Relaxed structures: In0.25Al0.75As0.4375Sb0.5625/In0.0625Al0.625Ga0.3125As0.1875Sb0.8125 on In0.0625Al0.625Ga0.3125As0.1875Sb0.8125(001)

Each layer is strained to the substrate's lattice, and an alloy is one quasirandom cell.

Bulk In0.25Al0.75As0.4375Sb0.5625, strained in its (001) plane (12 Al, 7 As, 4 In and 9 Sb atoms), relaxed in r2SCAN+rVV10:
32
Lattice="8.597 0 0 0 8.597 0 0 0 11.9774" pbc="T T T"
Al 4.421 4.328 0.638
Al 4.333 8.559 0.728
Al 8.462 4.332 0.803
Al 8.594 8.558 0.897
Sb 2.188 4.357 2.143
As 2.195 8.521 2.098
As 6.423 8.503 2.119
As 6.392 4.383 2.152
Al 6.434 6.464 3.515
In 6.385 2.123 3.606
Al 2.152 6.582 3.621
In 2.232 2.019 3.717
Sb 4.34 6.574 5.094
Sb 8.544 6.497 5.159
As 4.349 2.01 5.255
Sb 8.567 2.124 5.354
In 4.319 4.245 6.614
Al 4.424 0.057 6.74
Al 8.567 4.36 6.766
Al 8.444 8.558 6.879
Sb 2.19 8.521 8.202
As 6.375 0.005 8.299
Sb 2.122 4.386 8.288
Sb 6.464 4.293 8.375
Al 6.344 2.017 9.796
Al 6.329 6.576 9.762
In 2.24 2.13 9.894
Al 2.286 6.478 9.872
Sb 8.574 6.489 11.236
As 4.345 6.481 11.267
As 4.43 2.112 11.379
Sb 8.477 2.105 11.371

Bulk In0.0625Al0.625Ga0.3125As0.1875Sb0.8125, strained in its (001) plane (10 Al, 3 As, 5 Ga, 1 In and 13 Sb atoms), relaxed in r2SCAN+rVV10:
32
Lattice="8.597 0 0 0 8.597 0 0 0 12.1514" pbc="T T T"
Al 4.254 4.193 0.665
Al 4.183 0.083 0.768
Al 0.026 4.312 0.753
Al 0.116 8.583 0.863
Sb 6.428 0.02 2.242
As 2.174 0.005 2.259
Sb 2.166 4.299 2.288
Sb 6.42 4.267 2.259
Al 2.152 2.034 3.709
Al 2.169 6.567 3.691
Ga 6.451 2.115 3.826
Al 6.435 6.47 3.802
Sb 0.034 2.109 5.316
Sb 4.271 2.109 5.313
Sb 0.053 6.493 5.304
Sb 4.251 6.493 5.306
Al 0.039 4.296 6.819
Al 4.271 4.308 6.797
Ga 0.112 0.009 6.921
Ga 4.197 8.593 6.898
Sb 6.439 4.368 8.32
Sb 6.438 8.538 8.306
As 2.174 0.026 8.374
Sb 2.171 4.272 8.391
Al 2.16 6.56 9.777
Ga 2.226 2.053 9.874
Ga 6.442 6.476 9.897
In 6.344 2.131 9.989
Sb 0.032 6.487 11.379
Sb 4.269 6.473 11.392
Sb 0.116 2.111 11.458
As 4.153 2.103 11.464

A superlattice of the two layers (35 Al, 15 As, 6 Ga, 7 In and 33 Sb atoms), relaxed in r2SCAN:
96
Lattice="8.597 0 0 0 8.597 0 0 0 36.2003" pbc="T T T"
Al 4.37 4.318 0.717
Al 8.518 4.31 0.706
Al 4.31 8.563 0.803
Al 8.587 8.57 0.761
As 6.446 4.365 2.095
As 2.132 8.515 2.095
As 6.466 8.52 2.088
Sb 2.145 4.358 2.195
Al 6.471 6.458 3.469
In 6.423 2.129 3.598
Al 2.116 6.593 3.637
In 2.196 2.003 3.729
Sb 4.354 6.575 5.043
As 4.354 2.006 5.221
Sb 8.528 6.498 5.179
Sb 8.56 2.125 5.391
In 4.322 4.247 6.585
Al 4.429 0.053 6.712
Al 8.565 4.366 6.785
Al 8.438 8.554 6.893
Sb 2.196 8.52 8.195
As 6.366 0.006 8.29
Sb 2.132 4.39 8.286
Sb 6.455 4.295 8.374
Al 6.344 2.013 9.788
Al 6.328 6.583 9.754
In 2.237 2.13 9.895
Al 2.286 6.481 9.872
Sb 8.565 6.502 11.24
As 4.352 6.488 11.255
As 4.437 2.111 11.369
Sb 8.468 2.096 11.381
Al 4.444 4.334 12.588
Al 4.335 8.559 12.695
Al 8.435 4.337 12.773
Al 8.589 8.556 12.91
Sb 2.197 4.371 14.032
As 2.222 8.526 14.084
As 6.393 8.498 14.128
As 6.378 4.394 14.158
Al 6.402 6.474 15.55
In 2.268 2.08 15.636
In 6.339 2.119 15.613
Al 2.197 6.543 15.554
Sb 0.007 6.49 17.075
Sb 0.004 2.127 17.239
Sb 4.297 6.471 17.165
As 4.303 2.117 17.303
Al 4.307 4.213 18.615
Al 4.226 0.073 18.705
Al 8.59 4.344 18.656
Al 0.091 8.568 18.752
As 2.167 0.008 20.141
Sb 2.16 4.296 20.166
Sb 6.44 4.295 20.228
Sb 6.447 8.594 20.198
Al 2.148 2.036 21.605
Al 2.165 6.566 21.584
Ga 6.465 2.115 21.754
Al 6.443 6.473 21.775
Sb 0.048 2.11 23.239
Sb 4.267 2.109 23.221
Sb 0.073 6.489 23.237
Sb 4.234 6.492 23.228
Al 0.046 4.293 24.749
Al 4.267 4.304 24.717
Ga 0.118 0.009 24.844
Ga 4.19 8.596 24.818
Sb 6.438 4.367 26.244
Sb 6.437 8.538 26.227
As 2.174 0.026 26.301
Sb 2.175 4.272 26.32
Al 2.16 6.561 27.704
Ga 2.226 2.051 27.799
Ga 6.439 6.478 27.827
In 6.345 2.128 27.919
Sb 0.037 6.488 29.312
Sb 4.261 6.474 29.323
Sb 0.122 2.105 29.387
As 4.146 2.096 29.389
Al 4.238 4.185 30.734
Al 0.04 4.307 30.831
Al 4.168 0.083 30.856
Al 0.128 8.584 30.955
Sb 6.423 0.03 32.304
Sb 6.414 4.25 32.294
As 2.174 0.005 32.382
Sb 2.171 4.292 32.386
Al 2.156 2.043 33.84
Al 6.421 6.45 33.808
Al 2.173 6.552 33.81
Ga 6.443 2.125 33.889
Sb 8.59 6.464 35.341
Sb 4.299 2.114 35.434
Sb 8.596 2.12 35.407
Sb 4.303 6.472 35.383
